Relaxed surfaces of NbO2 (I41/a)

Miller indices refer to the conventional cell with roughly a = 9.7 Å, c = 6.0 Å. A slab's termination, or an adsorbate's site, needn't be the most stable one. Unless it was free, the lattice is the bulk crystal's, which may come from another functional.

A (110) slab (16 Nb and 32 O atoms), relaxed in r2SCAN+rVV10:
48
Lattice="5.985 0 0 2.9925 6.8305 0 0 0 28.0937" pbc="T T F"
O 4.42 3.432 7.492
O 7.453 3.393 7.487
Nb 5.913 3.543 8.594
O 3.031 1.285 8.705
O 5.968 1.438 8.681
Nb 2.904 3.269 8.709
O 2.987 5.378 8.705
O 6.017 5.532 8.703
Nb 4.349 6.827 9.031
Nb 7.615 6.822 9.195
O 4.485 3.434 10.102
O 7.452 3.38 10.125
O 1.528 0.006 10.884
O 4.502 0.013 11.017
Nb 4.666 3.446 12.108
O 5.923 1.884 12.247
O 3.051 2.059 12.217
O 2.972 4.787 12.211
O 6.095 4.957 12.239
Nb 7.378 3.401 12.259
Nb 2.857 0.111 12.48
Nb 3.17 6.74 12.481
O 4.488 0.031 13.856
O 4.488 6.78 14.002
O 4.488 3.466 14.091
O 1.496 3.384 14.238
Nb 5.849 3.304 15.614
Nb 3.17 3.506 15.612
Nb 4.385 0.014 15.835
O 2.93 1.531 15.847
O 6.043 1.356 15.876
O 6.095 5.289 15.855
O 2.972 5.458 15.882
Nb 4.666 6.8 15.986
O 1.509 3.402 17.077
O 4.52 3.409 17.21
O 4.46 0.035 17.969
O 4.485 6.811 17.992
Nb 1.63 3.424 18.899
Nb 4.349 3.419 19.063
Nb 5.896 0.146 19.384
O 2.976 1.977 19.413
O 6.023 2.13 19.388
O 6.017 4.714 19.391
O 2.987 4.868 19.388
Nb 5.913 6.703 19.5
O 4.46 0.022 20.607
O 4.42 6.813 20.602

A (100) slab (24 Nb and 48 O atoms), relaxed in r2SCAN+rVV10 with the first 32 atoms held:
72
Lattice="5.985 0 0 0 9.6598 0 0 0 29.0241" pbc="T T F"
O 1.546 3.406 11.811
O 4.439 8.236 11.811
O 4.403 3.47 11.974
O 1.582 8.3 11.974
O 0.085 1.114 12.22
O 5.9 5.944 12.22
O 2.942 0.95 12.284
O 3.043 5.78 12.284
Nb 1.338 4.759 13.162
Nb 4.647 9.589 13.162
Nb 1.338 0.071 13.389
Nb 4.647 4.901 13.389
O 0.085 3.716 14.331
O 2.942 3.879 14.267
O 5.9 8.546 14.331
O 3.043 8.709 14.267
O 4.403 1.36 14.576
O 1.582 6.189 14.576
O 1.546 1.424 14.74
O 4.439 6.254 14.74
Nb 3.151 2.529 15.619
Nb 2.834 7.358 15.619
Nb 5.827 2.301 15.761
Nb 0.158 7.131 15.761
O 1.446 3.406 16.641
O 4.539 8.236 16.641
O 4.574 3.47 16.804
O 1.411 8.3 16.804
O 2.907 1.114 17.05
O 3.078 5.944 17.05
O 0.05 0.95 17.114
O 5.935 5.78 17.114
O 2.889 0.267 7.349
O 3.096 5.097 7.349
O 0.063 0.342 7.402
O 5.922 5.172 7.402
Nb 1.522 4.796 8.316
Nb 4.463 9.625 8.316
Nb 4.481 4.571 8.761
Nb 1.504 9.4 8.761
O 0.166 3.51 9.169
O 5.819 8.34 9.169
O 2.789 3.534 9.287
O 3.196 8.364 9.287
O 4.488 1.241 9.707
O 1.497 6.071 9.707
O 1.464 1.171 9.888
O 4.521 6 9.888
Nb 5.782 2.443 10.807
Nb 0.203 7.273 10.807
Nb 3.156 2.329 10.911
Nb 2.829 7.159 10.911
Nb 1.68 4.762 18.033
Nb 4.305 9.592 18.033
Nb 1.672 0.022 18.178
Nb 4.313 4.852 18.178
O 2.964 3.495 19.125
O 0.031 3.756 19.114
O 3.021 8.325 19.125
O 5.954 8.586 19.114
O 4.755 1.258 19.51
O 1.23 6.088 19.51
O 1.338 1.075 19.878
O 4.647 5.905 19.878
Nb 3.049 2.042 20.269
Nb 2.936 6.872 20.269
Nb 0.023 2.524 20.5
Nb 5.962 7.353 20.5
O 1.583 2.904 21.455
O 4.402 7.733 21.455
O 4.46 2.673 21.57
O 1.525 7.503 21.57
